Relaxed surfaces of Sn3Ir2Se3 (R-3)

Miller indices refer to the conventional cell with roughly a = 12.8 Å, c = 15.7 Å. A slab's termination, or an adsorbate's site, needn't be the most stable one. Unless it was free, the lattice is the bulk crystal's, which may come from another functional.

A (0001) slab with H added as an adsorbate (1 H, 16 Ir, 24 Se and 24 Sn atoms), relaxed in RPBE with the first 45 atoms held:
65
Lattice="12.9475 0 0 -6.4737 11.2128 0 0 0 24.9344" pbc="T T F"
Se -0.653 2.251 5.887
Se -2.233 7.56 5.99
Se 1.214 9.141 6.15
Se 3.271 3.073 6.919
Se 7.479 6.9 6.923
Se 8.691 1.208 7.006
Ir -0.062 0.285 7.161
Ir 9.66 5.679 7.285
Ir 0.124 11.089 7.336
Ir 3.331 5.508 7.393
Sn -1.148 4.256 7.645
Sn -1.943 9.519 7.641
Sn 2.911 8.064 7.736
Sn 5.294 1.905 8.414
Sn 8.582 3.541 8.419
Sn 7.502 9.417 8.398
Sn 5.628 5.769 8.532
Sn 10.77 0.095 8.609
Sn 1.253 1.944 8.592
Sn 2.181 5.087 9.625
Sn -3.261 6.792 9.581
Sn 1.034 10.552 9.656
Ir -3.266 9.354 9.923
Ir 6.461 3.716 9.981
Ir -0.011 3.758 9.984
Ir 3.3 9.334 10.031
Se 3.179 0.701 10.103
Se 5.569 8.134 10.143
Se 10.74 2.378 10.182
Se 7.457 1.732 11.233
Se 4.226 3.882 11.2
Se -1.267 5.668 11.165
Se 2.248 7.331 11.234
Se -0.983 9.48 11.201
Se 7.741 5.545 11.27
Se 0.905 3.079 12.291
Se -4.267 8.835 12.252
Se 3.294 10.512 12.331
Ir 3.173 1.879 12.403
Ir 9.74 1.859 12.511
Ir 0.013 7.497 12.454
Ir 6.485 7.455 12.451
Sn 5.44 0.661 12.779
Sn 4.293 6.126 12.81
Sn 9.735 4.421 12.853
Sn 5.216 9.272 13.849
Sn -4.299 11.108 13.831
Sn 0.83 5.46 13.949
Sn -1.029 1.793 14.032
Sn -2.115 7.652 14.004
Sn 1.176 9.321 13.996
Sn 3.534 3.23 14.617
Sn 8.394 1.682 14.77
Sn 7.598 6.973 14.794
Ir 6.343 0.112 15.11
Ir 9.73 5.539 15.144
Ir 3.152 5.729 15.057
Ir 6.533 10.933 15.27
Se -2.219 9.961 15.445
Se -1.052 4.298 15.51
Se 3.171 8.134 15.527
Se 8.531 3.697 16.388
Se 5.112 1.845 16.48
H 6.105 2.981 16.531
Se 7.13 8.965 16.554

A (0001) slab with CO added as an adsorbate (1 C, 16 Ir, 1 O, 24 Se and 24 Sn atoms), relaxed in r2SCAN with the first 35 atoms held:
66
Lattice="12.7507 0 0 -6.3754 11.0424 0 0 0 24.7802" pbc="T T F"
Se -0.661 2.233 5.907
Se -2.175 7.453 5.996
Se 1.191 8.99 6.148
Se 3.197 3.001 6.922
Se 7.353 6.802 6.917
Se 8.575 1.187 6.999
Ir -0.053 0.271 7.153
Ir -3.229 5.591 7.266
Ir 0.112 10.923 7.314
Ir 3.272 5.426 7.367
Sn -1.116 4.203 7.617
Sn -1.922 9.379 7.615
Sn 2.867 7.945 7.701
Sn 5.201 1.877 8.372
Sn 8.463 3.482 8.377
Sn 7.38 9.255 8.37
Sn 5.537 5.684 8.486
Sn 10.607 0.098 8.572
Sn 1.234 1.903 8.571
Sn -3.201 6.68 9.533
Sn 2.153 5.013 9.576
Sn 1.01 10.394 9.6
Ir -0.007 3.705 9.923
Ir 6.363 3.659 9.9
Ir -3.218 9.205 9.863
Se 3.132 0.696 10.043
Ir 3.245 9.194 9.961
Se 10.574 2.338 10.114
Se 5.49 8.004 10.074
Se 4.162 3.835 11.125
Se -1.259 5.586 11.095
Se -0.96 9.346 11.126
Se 7.335 1.697 11.154
Se 7.634 5.456 11.185
Se 2.214 7.208 11.155
Se 0.885 3.039 12.208
Se -4.208 8.703 12.162
Se 3.244 10.35 12.228
Ir 3.131 1.849 12.317
Ir 6.358 7.324 12.348
Ir 9.59 1.836 12.413
Ir 0.013 7.388 12.388
Sn 5.368 0.642 12.673
Sn 9.568 4.362 12.742
Sn 4.195 6.019 12.75
Sn 5.122 9.123 13.699
Sn -4.24 10.933 13.696
Sn 0.791 5.345 13.81
Sn -1.013 1.771 13.904
Sn -2.1 7.567 13.899
Sn 1.183 9.173 13.904
Sn 3.525 3.065 14.574
Sn 8.286 1.668 14.659
Sn 7.473 6.842 14.651
Ir 6.257 0.12 14.965
Ir 9.589 5.458 15.004
Ir 3.027 5.563 15.09
Ir 6.421 10.757 15.116
Se -2.208 9.855 15.28
Se -1.012 4.223 15.358
Se 3.194 8.094 15.37
Se 5.141 2.025 16.166
Se 8.48 3.616 16.256
Se 7.024 8.804 16.372
C 2.371 5.22 16.821
O 1.987 4.994 17.876

A (0001) slab with CO added as an adsorbate (1 C, 16 Ir, 1 O, 24 Se and 24 Sn atoms), relaxed in r2SCAN with the first 35 atoms held:
66
Lattice="12.7507 0 0 -6.3754 11.0424 0 0 0 24.7802" pbc="T T F"
Se -0.661 2.233 5.907
Se -2.175 7.453 5.996
Se 1.191 8.99 6.148
Se 3.197 3.001 6.922
Se 7.353 6.802 6.917
Se 8.575 1.187 6.999
Ir -0.053 0.271 7.153
Ir -3.229 5.591 7.266
Ir 0.112 10.923 7.314
Ir 3.272 5.426 7.367
Sn -1.116 4.203 7.617
Sn -1.922 9.379 7.615
Sn 2.867 7.945 7.701
Sn 5.201 1.877 8.372
Sn 8.463 3.482 8.377
Sn 7.38 9.255 8.37
Sn 5.537 5.684 8.486
Sn 10.607 0.098 8.572
Sn 1.234 1.903 8.571
Sn -3.201 6.68 9.533
Sn 2.153 5.013 9.576
Sn 1.01 10.394 9.6
Ir -0.007 3.705 9.923
Ir 6.363 3.659 9.9
Ir -3.218 9.205 9.863
Se 3.132 0.696 10.043
Ir 3.245 9.194 9.961
Se 10.574 2.338 10.114
Se 5.49 8.004 10.074
Se 4.162 3.835 11.125
Se -1.259 5.586 11.095
Se -0.96 9.346 11.126
Se 7.335 1.697 11.154
Se 7.634 5.456 11.185
Se 2.214 7.208 11.155
Se 0.896 3.038 12.211
Se -4.208 8.711 12.17
Se 3.246 10.332 12.242
Ir 3.142 1.851 12.332
Ir 9.588 1.829 12.411
Ir 6.385 7.339 12.353
Ir 0.016 7.38 12.382
Sn 5.381 0.649 12.683
Sn 9.562 4.36 12.73
Sn 4.224 6.053 12.704
Sn 5.203 9.187 13.717
Sn -4.155 10.936 13.749
Sn 0.851 5.364 13.802
Sn -1.012 1.824 13.884
Sn -2.087 7.545 13.901
Sn 1.202 9.164 13.899
Sn 3.539 3.114 14.581
Sn 8.306 1.655 14.666
Sn 7.48 6.83 14.651
Ir 3.118 5.626 14.916
Ir 6.283 0.107 14.965
Ir 9.598 5.436 15.002
Se 3.221 8.052 15.344
Se -2.172 9.837 15.3
Ir -6.244 10.905 15.25
Se -0.978 4.228 15.354
Se 5.207 2.05 16.126
Se 8.572 3.572 16.291
Se 7.152 8.784 16.371
C 0.877 1.045 16.505
O 1.293 1.799 17.263

A (0001) slab (16 Ir, 24 Se and 24 Sn atoms), relaxed in HSE06+D4 with the first 35 atoms held:
64
Lattice="12.7507 0 0 -6.3754 11.0424 0 0 0 24.7802" pbc="T T F"
Se -0.661 2.233 5.907
Se -2.175 7.453 5.996
Se 1.191 8.99 6.148
Se 3.197 3.001 6.922
Se 7.353 6.802 6.917
Se 8.575 1.187 6.999
Ir -0.053 0.271 7.153
Ir -3.229 5.591 7.266
Ir 0.112 10.923 7.314
Ir 3.272 5.426 7.367
Sn -1.116 4.203 7.617
Sn -1.922 9.379 7.615
Sn 2.867 7.945 7.701
Sn 5.201 1.877 8.372
Sn 8.463 3.482 8.377
Sn 7.38 9.255 8.37
Sn 5.537 5.684 8.486
Sn 10.607 0.098 8.572
Sn 1.234 1.903 8.571
Sn -3.201 6.68 9.533
Sn 2.153 5.013 9.576
Sn 1.01 10.394 9.6
Ir -0.007 3.705 9.923
Ir 6.363 3.659 9.9
Ir -3.218 9.205 9.863
Se 3.132 0.696 10.043
Ir 3.245 9.194 9.961
Se 10.574 2.338 10.114
Se 5.49 8.004 10.074
Se 4.162 3.835 11.125
Se -1.259 5.586 11.095
Se -0.96 9.346 11.126
Se 7.335 1.697 11.154
Se 7.634 5.456 11.185
Se 2.214 7.208 11.155
Se -4.203 8.693 12.12
Se 0.896 3.046 12.161
Se 3.241 10.353 12.196
Ir 9.586 1.832 12.349
Ir 3.119 1.853 12.257
Ir 6.388 7.334 12.297
Ir 0.016 7.385 12.32
Sn 5.347 0.648 12.62
Sn 4.225 6.043 12.65
Sn 9.584 4.353 12.69
Sn 5.148 9.142 13.622
Sn -4.239 10.935 13.605
Sn 0.846 5.357 13.707
Sn -0.999 1.803 13.796
Sn -2.081 7.573 13.819
Sn 1.181 9.177 13.818
Sn 3.503 3.103 14.49
Sn 8.277 1.67 14.57
Sn 7.525 6.863 14.57
Ir 3.1 5.614 14.845
Ir 6.266 0.115 14.88
Ir -3.128 5.473 14.927
Ir 6.422 10.794 15.018
Se -2.204 9.871 15.142
Se -0.987 4.237 15.224
Se 3.183 8.052 15.22
Se 5.201 2.069 15.995
Se 8.501 3.624 16.13
Se 7.059 8.829 16.234

A (0001) slab with CO added as an adsorbate (1 C, 16 Ir, 1 O, 24 Se and 24 Sn atoms), relaxed in HSE06+D4 with the first 35 atoms held:
66
Lattice="12.7507 0 0 -6.3754 11.0424 0 0 0 24.7802" pbc="T T F"
Se -0.661 2.233 5.907
Se -2.175 7.453 5.996
Se 1.191 8.99 6.148
Se 3.197 3.001 6.922
Se 7.353 6.802 6.917
Se 8.575 1.187 6.999
Ir -0.053 0.271 7.153
Ir -3.229 5.591 7.266
Ir 0.112 10.923 7.314
Ir 3.272 5.426 7.367
Sn -1.116 4.203 7.617
Sn -1.922 9.379 7.615
Sn 2.867 7.945 7.701
Sn 5.201 1.877 8.372
Sn 8.463 3.482 8.377
Sn 7.38 9.255 8.37
Sn 5.537 5.684 8.486
Sn 10.607 0.098 8.572
Sn 1.234 1.903 8.571
Sn -3.201 6.68 9.533
Sn 2.153 5.013 9.576
Sn 1.01 10.394 9.6
Ir -0.007 3.705 9.923
Ir 6.363 3.659 9.9
Ir -3.218 9.205 9.863
Se 3.132 0.696 10.043
Ir 3.245 9.194 9.961
Se 10.574 2.338 10.114
Se 5.49 8.004 10.074
Se 4.162 3.835 11.125
Se -1.259 5.586 11.095
Se -0.96 9.346 11.126
Se 7.335 1.697 11.154
Se 7.634 5.456 11.185
Se 2.214 7.208 11.155
Se -4.212 8.695 12.118
Se 0.892 3.041 12.162
Se 3.239 10.356 12.189
Ir 9.583 1.832 12.344
Ir 3.117 1.853 12.256
Ir 6.367 7.326 12.289
Ir 0.015 7.391 12.328
Sn 5.347 0.645 12.614
Sn 9.574 4.352 12.686
Sn 4.208 6.029 12.697
Sn 5.13 9.128 13.616
Sn -4.248 10.927 13.6
Sn 0.784 5.338 13.717
Sn -1.013 1.784 13.793
Sn -2.095 7.581 13.815
Sn 1.185 9.185 13.818
Sn 3.515 3.085 14.482
Sn 8.257 1.681 14.559
Sn 7.502 6.865 14.562
Ir 6.254 0.12 14.881
Ir -3.146 5.483 14.916
Ir 3.006 5.575 14.998
Ir 6.413 10.782 15.013
Se -2.214 9.872 15.144
Se -1.032 4.214 15.217
Se 3.195 8.095 15.241
Se 5.149 2.046 16.028
Se 8.405 3.663 16.087
Se 7.036 8.821 16.237
C 2.256 5.252 16.695
O 1.809 5.045 17.72

A (10-11) slab (16 Ir, 24 Se and 24 Sn atoms), relaxed in r2SCAN+rVV10 with the first 32 atoms held:
64
Lattice="8.9857 0 0 -0.0139 8.9857 0 0 0 30.9571" pbc="T T F"
Se 5.851 0.031 11.645
Sn 2.973 0.033 11.666
Se 4.473 5.851 11.682
Sn 4.464 3.161 11.819
Ir 6.755 2.227 12.521
Ir 2.261 6.711 12.508
Ir 2.176 2.306 12.603
Ir 6.665 6.806 12.6
Sn 8.972 7.65 13.3
Se 8.95 1.352 13.429
Se 1.345 4.516 13.462
Sn 7.452 4.519 13.456
Se 3.128 1.392 14.799
Sn 5.818 1.529 14.811
Sn 3.112 7.498 14.796
Se 5.802 7.635 14.809
Se 7.585 4.511 16.146
Sn 1.478 4.508 16.152
Se 8.966 7.675 16.178
Sn 8.943 1.378 16.308
Ir 2.265 2.221 17.008
Ir 6.754 6.721 17.004
Ir 6.669 2.317 17.1
Ir 2.175 6.8 17.087
Sn 4.466 5.866 17.789
Sn 5.971 0.009 17.942
Se 4.457 3.177 17.925
Se 3.093 0.011 17.963
Sn 1.322 3.017 19.28
Se 7.619 3.146 19.312
Se 1.297 5.895 19.282
Sn 7.594 6.025 19.314
Se 7.574 4.498 7.138
Sn 1.382 4.49 7.315
Se 8.966 7.697 7.403
Sn 8.98 1.332 7.58
Ir 6.83 6.652 8.069
Ir 2.285 2.245 8.162
Ir 6.772 2.401 8.227
Ir 2.079 6.774 8.243
Sn 4.456 5.897 8.703
Sn 5.985 0.015 8.819
Se 3.156 0.001 8.877
Se 4.483 3.206 8.963
Sn 1.306 3.056 10.343
Se 1.297 5.877 10.316
Sn 7.571 5.992 10.349
Se 7.585 3.146 10.357
Se 5.86 0.04 20.621
Sn 2.968 0.064 20.705
Se 4.457 5.903 20.715
Sn 4.46 3.237 20.814
Ir 6.772 2.263 21.511
Ir 2.183 2.356 21.586
Ir 2.258 6.747 21.555
Ir 6.687 6.838 21.623
Sn 0.005 7.798 22.002
Sn 7.685 4.557 22.26
Se 8.969 1.349 22.396
Se 1.343 4.553 22.621
Sn 5.484 1.165 23.434
Se 2.997 1.461 23.874
Se 5.785 7.602 23.862
Sn 2.948 7.499 23.978

A (02-21) slab (16 Ir, 24 Se and 24 Sn atoms), relaxed in r2SCAN+rVV10:
64
Lattice="12.7175 0 0 -6.3785 11.0023 0 0 0 24.7187" pbc="T T F"
Sn 8.178 3.854 7.219
Se 1.536 9.267 7.308
Se 5.428 5.06 7.432
Se -3.381 10.332 7.941
Se -1.079 3.294 8.18
Sn 4.041 8.551 8.276
Ir 9.544 2.056 8.505
Ir 6.275 7.183 8.514
Ir 0.296 7.535 8.571
Ir 3.129 1.607 8.717
Se 8.423 6.027 8.782
Sn 7.566 0.53 8.909
Sn 3.631 4.081 9.019
Sn -5.294 9.281 9.537
Sn 0.794 2.029 9.623
Sn -1.307 9.194 9.575
Se 4.099 10.851 9.633
Sn -1.009 5.652 9.73
Se 2.232 7.317 9.877
Se 4.144 1.3 10.839
Sn 9.393 3.125 10.763
Sn 5.405 6.621 10.816
Ir 6.256 0.003 11.036
Ir 12.576 0.064 11.013
Ir -3.241 5.653 11.107
Ir 3.158 5.425 11.173
Se -3.217 8.182 11.234
Se 0.919 4.295 11.343
Sn 1.927 9.499 11.469
Sn 2.048 0.165 12.308
Se 7.621 1.832 12.329
Se 5.354 9.016 12.308
Se 11.435 1.843 12.39
Sn 4.291 3.51 12.411
Se 7.324 5.661 12.411
Sn -1.967 5.178 13.249
Se -0.958 10.383 13.376
Se 3.178 6.496 13.485
Ir -3.197 9.253 13.546
Ir 3.201 9.024 13.611
Ir 6.481 3.611 13.706
Ir 0.083 3.672 13.683
Se 2.195 2.375 13.879
Sn 7.273 8.057 13.902
Sn 9.663 0.55 13.956
Se -2.271 7.36 14.842
Sn 0.969 9.025 14.989
Sn 5.545 1.646 15.096
Se 8.579 3.826 15.086
Sn 1.267 5.484 15.144
Sn 5.255 5.397 15.181
Sn -3.67 10.597 15.7
Sn -1.227 3.145 15.81
Se 4.255 8.65 15.937
Ir 3.21 2.068 16.002
Ir -0.335 7.142 16.148
Ir 9.512 1.619 16.213
Ir 6.404 7.494 16.205
Sn 8.637 6.126 16.443
Se 7.418 0.381 16.539
Se 3.342 4.345 16.777
Se -5.467 9.617 17.287
Se -1.575 5.41 17.411
Sn 4.5 10.824 17.5

A (0001) slab (16 Ir, 24 Se and 24 Sn atoms), relaxed in r2SCAN+rVV10:
64
Lattice="12.6978 0 0 -6.3489 10.9967 0 0 0 24.7416" pbc="T T F"
Se -4.086 10.452 7.144
Se 1.174 9.164 7.225
Se 0.806 5.516 7.393
Se 8.559 1.272 8.151
Se 3.098 3.006 8.233
Se 7.339 6.755 8.155
Ir -6.09 10.907 8.386
Ir 3.017 5.463 8.55
Ir 0.085 10.994 8.501
Ir 9.397 5.478 8.599
Sn -0.926 4.564 8.94
Sn 2.706 7.99 8.854
Sn -2.163 9.85 8.853
Sn 10.656 0.028 9.608
Sn 5.134 1.958 9.617
Sn 5.38 5.579 9.61
Sn 8.495 3.393 9.723
Sn 1.151 1.798 9.809
Sn 7.373 8.986 9.81
Sn 2.116 4.951 10.834
Sn -3.097 6.642 10.81
Sn 1.004 10.435 10.769
Ir 6.336 3.686 11.138
Ir 3.194 9.189 11.103
Ir -0.036 3.619 11.198
Ir -3.148 9.159 11.159
Se 3.104 0.714 11.347
Se 10.517 2.275 11.309
Se 5.39 7.947 11.279
Se -0.903 9.299 12.325
Se 7.252 1.697 12.417
Se 4.159 3.824 12.385
Se -1.235 5.498 12.386
Se 7.584 5.499 12.355
Se 2.19 7.173 12.356
Se -4.169 8.722 13.432
Se 3.245 10.283 13.394
Se 0.959 3.05 13.462
Ir 6.385 7.378 13.543
Ir 3.155 1.808 13.639
Ir 9.497 1.837 13.582
Ir 0.013 7.311 13.603
Sn 9.446 4.355 13.932
Sn 4.233 6.046 13.908
Sn 5.345 0.562 13.972
Sn -1.024 2.011 14.931
Sn 5.198 9.198 14.932
Sn -2.146 7.604 15.018
Sn 0.969 5.418 15.132
Sn 1.215 9.038 15.124
Sn -4.307 10.969 15.133
Sn 7.275 6.433 15.801
Sn 8.512 1.147 15.889
Sn 3.643 3.007 15.887
Ir -3.048 5.519 16.142
Ir 6.264 0.002 16.24
Ir 3.332 5.534 16.192
Ir 12.439 0.09 16.356
Se 3.251 7.99 16.508
Se -0.99 4.241 16.587
Se -2.21 9.724 16.59
Se 5.543 5.481 17.349
Se 5.175 1.833 17.516
Se 10.435 0.545 17.597

A (3-1-24) slab (32 Ir, 48 Se and 48 Sn atoms), relaxed in r2SCAN+rVV10:
128
Lattice="8.9857 0 0 0.0279 28.402 0 0 0 27.9622" pbc="T T F"
Se 4.576 28.257 7.226
Ir 6.609 0.028 8.345
Ir 2.591 0.07 8.549
Sn 3.172 24.182 8.955
Sn 1.406 10.096 9.099
Sn 0.068 0.327 9.193
Se 7.547 10.227 9.204
Se 0.105 19.564 9.216
Se 6.002 24.257 9.186
Sn 4.501 5.465 9.303
Sn 5.934 2.013 9.722
Ir 2.263 4.25 9.749
Se 7.705 6.672 9.672
Se 5.906 20.763 9.662
Se 4.5 8.128 9.789
Se 3.21 1.95 9.865
Ir 6.803 4.434 9.924
Sn 1.323 6.589 9.92
Sn 7.785 15.965 9.893
Ir 2.209 18.484 9.89
Se 0.032 3.177 10.046
Se 1.486 16.114 9.998
Ir 6.977 18.466 9.954
Sn 3.32 20.772 9.977
Se 1.457 12.632 10.137
Sn 6.031 26.731 10.124
Se 3.167 26.778 10.139
Sn 7.784 12.701 10.221
Sn 0.109 22.145 10.218
Sn 4.593 17.734 10.358
Ir 6.705 8.585 11.021
Ir 2.32 8.614 11.09
Ir 6.778 22.7 11.06
Ir 2.417 22.843 11.103
Se 0.083 28.124 11.873
Sn 3.079 4.471 12.141
Se 5.889 4.477 12.12
Sn 0.016 9.085 12.094
Sn 4.521 13.763 12.193
Se 7.679 18.563 12.232
Se 4.566 23.314 12.246
Sn 1.484 18.616 12.304
Se 5.858 0.986 12.364
Sn 3.176 0.969 12.536
Sn 5.86 10.467 12.519
Ir 2.221 12.768 12.526
Sn 7.715 24.626 12.505
Ir 2.284 26.981 12.486
Sn 1.422 15.194 12.619
Se 7.741 15.18 12.566
Se 1.412 24.612 12.647
Ir 6.865 27.033 12.57
Sn 0.047 2.454 12.709
Se 3.176 10.393 12.651
Ir 6.844 12.85 12.65
Se 4.534 16.548 12.848
Sn 6.054 7.071 12.947
Se 3.174 7.016 12.954
Se 1.391 21.176 13.03
Sn 7.487 21.176 13.013
Se 0.023 11.689 13.236
Sn 4.578 26.015 13.186
Ir 6.718 2.841 13.818
Ir 2.302 2.9 13.982
Ir 6.753 17.013 13.98
Ir 2.338 17.073 14.144
Se 0.047 8.224 14.726
Sn 4.505 22.301 14.777
Sn 1.597 27.14 14.949
Se 7.692 27.139 14.932
Sn 3.001 12.842 15.016
Se 5.881 12.897 15.008
Se 4.521 3.365 15.114
Sn 7.633 4.719 15.343
Ir 2.212 7.063 15.312
Se 5.879 9.52 15.312
Sn 0.023 17.459 15.254
Se 7.671 23.703 15.315
Se 1.315 4.734 15.396
Ir 6.834 7.145 15.437
Sn 3.195 9.446 15.443
Sn 5.879 18.944 15.426
Ir 2.218 21.282 15.393
Ir 6.799 21.334 15.476
Sn 1.368 23.689 15.457
Se 3.197 18.927 15.598
Se 1.377 1.35 15.73
Sn 7.571 1.297 15.658
Se 4.517 25.001 15.716
Sn 4.534 6.15 15.769
Se 3.166 15.436 15.842
Sn 5.976 15.442 15.821
Sn 0.054 10.829 15.868
Se 9.001 20.191 16.089
Ir 2.351 11.328 16.941
Ir 6.735 11.299 16.872
Ir 6.666 25.472 16.86
Ir 2.305 25.615 16.902
Sn 4.462 2.179 17.604
Sn 1.271 7.212 17.741
Sn 8.974 26.17 17.744
Se 7.598 7.282 17.826
Se 5.916 21.537 17.824
Sn 3.052 21.584 17.838
Se 0.038 16.736 17.916
Ir 2.079 1.447 18.008
Se 7.569 3.799 17.964
Sn 7.732 13.324 18.042
Ir 2.252 15.479 18.038
Sn 5.763 27.543 17.985
Ir 6.846 1.429 18.072
Sn 1.271 3.948 18.069
Se 5.846 17.963 18.097
Se 4.556 11.786 18.174
Ir 6.792 15.664 18.213
Sn 3.121 17.9 18.24
Se 1.35 13.241 18.29
Se 3.177 27.552 18.301
Se 8.951 0.349 18.747
Sn 4.554 14.448 18.659
Se 1.508 9.686 18.758
Sn 8.987 19.586 18.769
Se 3.081 24.058 18.776
Sn 7.649 9.817 18.864
Sn 5.911 24.133 19.007
Ir 6.464 19.843 19.413
Ir 2.447 19.885 19.618
Se 4.507 20.058 20.736

A (10-11) slab (16 Ir, 24 Se and 24 Sn atoms), relaxed in r2SCAN+rVV10 with the first 32 atoms held:
64
Lattice="8.9857 0 0 -0.0139 8.9857 0 0 0 30.9748" pbc="T T F"
Se 3.142 1.378 11.665
Sn 5.832 1.515 11.677
Sn 3.126 7.484 11.662
Se 5.816 7.621 11.675
Sn 1.492 4.494 13.018
Se 7.599 4.497 13.012
Se -0.006 7.661 13.044
Sn 8.957 1.364 13.174
Ir 2.279 2.207 13.874
Ir 6.768 6.707 13.87
Ir 6.683 2.303 13.966
Ir 2.189 6.786 13.953
Sn 4.48 5.852 14.655
Se 4.471 3.163 14.792
Se 3.093 8.982 14.829
Sn 5.971 8.98 14.808
Sn 1.336 3.003 16.146
Se 1.311 5.881 16.148
Se 7.633 3.132 16.178
Sn 7.608 6.011 16.18
Sn 2.973 0.033 17.517
Se 5.851 0.031 17.496
Se 4.473 5.851 17.534
Sn 4.464 3.161 17.671
Ir 6.755 2.227 18.373
Ir 2.261 6.711 18.359
Ir 2.176 2.306 18.455
Ir 6.665 6.806 18.451
Sn 8.972 7.65 19.152
Se 8.95 1.352 19.281
Se 1.345 4.516 19.314
Sn 7.452 4.519 19.308
Sn 1.414 3.102 6.95
Se 7.575 3.162 7.145
Se 1.423 5.985 7.055
Sn 7.888 5.743 7.489
Se 5.791 0.093 8.391
Se 4.467 5.87 8.538
Sn 3.123 0.104 8.724
Sn 4.429 3.341 8.979
Ir 2.241 6.779 9.345
Ir 6.697 2.301 9.411
Ir 2.122 2.397 9.372
Ir 6.652 6.875 9.434
Sn 8.964 7.758 10.128
Se 8.931 1.436 10.252
Se 1.315 4.56 10.297
Sn 7.436 4.561 10.369
Se 3.083 1.404 20.634
Sn 5.808 1.481 20.624
Sn 3.102 7.549 20.609
Se 5.791 7.634 20.632
Se 8.969 7.69 22.011
Sn 1.458 4.496 22.125
Se 7.618 4.501 22.101
Sn 8.953 1.393 22.239
Ir 6.707 6.746 22.695
Ir 2.368 2.139 22.772
Ir 2.201 6.872 22.848
Ir 6.606 2.294 22.852
Sn 4.464 5.821 23.383
Se 4.459 3.201 23.589
Sn 5.852 8.959 23.653
Se 3.074 -0.001 23.805

A (31-42) slab (32 Ir, 48 Se and 48 Sn atoms), relaxed in r2SCAN+rVV10:
128
Lattice="8.9857 0 0 0.0557 28.4284 0 0 0 27.9631" pbc="T T F"
Se 0.019 2.997 7.262
Ir 2.027 2.698 8.466
Ir 7 2.936 8.516
Sn 7.583 7.052 8.954
Se 1.447 6.932 9.184
Se 4.498 11.598 9.189
Sn 4.524 2.527 9.257
Se 3.125 21.256 9.258
Sn 0.095 25.915 9.326
Se 7.757 10.343 9.513
Sn 5.891 15.109 9.71
Sn 5.698 21.084 9.655
Se 5.862 24.666 9.657
Sn 7.622 0.881 9.813
Ir 6.637 12.613 9.822
Se 1.346 0.97 9.934
Sn 1.327 10.447 9.878
Ir 2.413 12.754 9.932
Se 3.186 15.122 9.91
Sn 3.115 18.505 9.942
Se 0.092 23.244 9.869
Ir 6.749 26.909 9.85
Ir 2.296 27.099 9.934
Se 5.982 18.527 10.012
Sn 3.27 24.793 9.991
Se 4.551 28.154 10.104
Sn 1.485 4.498 10.176
Se 7.609 4.471 10.208
Sn 4.533 9.043 10.177
Sn 8.987 13.423 10.318
Ir 6.859 8.509 11.041
Ir 2.237 8.415 11.07
Ir 6.88 22.816 11.12
Ir 2.295 22.753 11.161
Se 4.508 3.136 11.94
Sn 0.103 17.508 12.079
Se 8.989 7.94 12.226
Se 3.147 12.636 12.216
Sn 5.943 12.705 12.213
Se 1.402 26.845 12.187
Sn 7.578 26.83 12.218
Sn 4.569 22.426 12.3
Se 5.896 16.077 12.429
Ir 6.777 18.435 12.441
Se 7.676 1.847 12.487
Sn 5.871 6.611 12.454
Sn 3.232 16.097 12.494
Ir 2.4 18.531 12.473
Sn 7.751 20.852 12.52
Sn 1.377 1.928 12.583
Ir 6.724 4.201 12.553
Ir 2.327 4.317 12.615
Se 3.19 6.664 12.701
Se 1.434 20.9 12.664
Sn 4.498 0.404 12.782
Se 0.044 14.74 12.752
Se 5.896 10.119 12.949
Sn 3.031 10.025 12.981
Sn 1.522 24.293 13.039
Se 7.652 24.275 12.997
Se 4.562 19.594 13.056
Sn 0.017 5.251 13.227
Ir 2.256 14.185 13.933
Ir 2.26 28.354 13.948
Ir 6.772 0.047 14.03
Ir 6.823 14.306 14.015
Sn 0.025 8.981 14.736
Sn 7.561 18.368 14.924
Se 4.521 23.066 14.907
Se 3.131 4.113 15.015
Sn 5.997 4.207 14.982
Se 1.432 18.385 14.966
Sn 4.53 13.828 15.181
Se 9.039 27.921 15.212
Se 5.837 7.568 15.262
Ir 6.701 9.915 15.348
Se 7.649 21.76 15.299
Ir 2.304 10.03 15.41
Sn 7.65 12.304 15.38
Sn 1.332 21.808 15.443
Sn 3.157 7.621 15.509
Se 1.352 12.384 15.476
Ir 6.684 24.129 15.49
Ir 2.306 24.225 15.522
Se 3.187 26.584 15.534
Sn 5.851 26.563 15.469
Sn 3.085 1.526 15.75
Se 5.88 1.596 15.747
Se 0.038 6.292 15.737
Sn 1.505 15.83 15.745
Sn 4.514 20.234 15.663
Se 7.681 15.816 15.776
Sn 8.98 25.152 15.884
Se 4.519 11.096 16.024
Ir 2.203 19.844 16.843
Ir 6.788 19.907 16.802
Ir 2.169 5.723 16.922
Ir 6.791 5.816 16.893
Sn 0.041 0.809 17.645
Sn 4.494 5.189 17.786
Sn 7.543 9.734 17.787
Se 1.419 9.76 17.755
Se 4.532 14.507 17.859
Ir 6.615 1.477 18.031
Se 7.681 13.262 18.029
Ir 6.787 15.561 18.029
Sn 5.813 17.867 17.972
Se 3.102 24.133 17.951
Sn 5.968 24.155 18.021
Ir 2.39 1.619 18.141
Sn 7.701 3.785 18.085
Ir 2.334 15.751 18.113
Se 8.992 19.416 18.094
Se 5.897 27.539 18.053
Sn 1.405 13.351 18.151
Se 3.222 17.994 18.306
Sn 3.385 21.576 18.308
Sn 3.192 27.551 18.253
Se 1.27 3.889 18.45
Sn 8.988 16.745 18.638
Sn 4.504 11.705 18.706
Se 5.958 21.404 18.705
Se 4.53 2.634 18.774
Se 7.581 7.3 18.78
Sn 1.444 7.18 19.009
Ir 2.027 11.295 19.447
Ir 7.001 11.534 19.497
Se 0.022 11.235 20.701
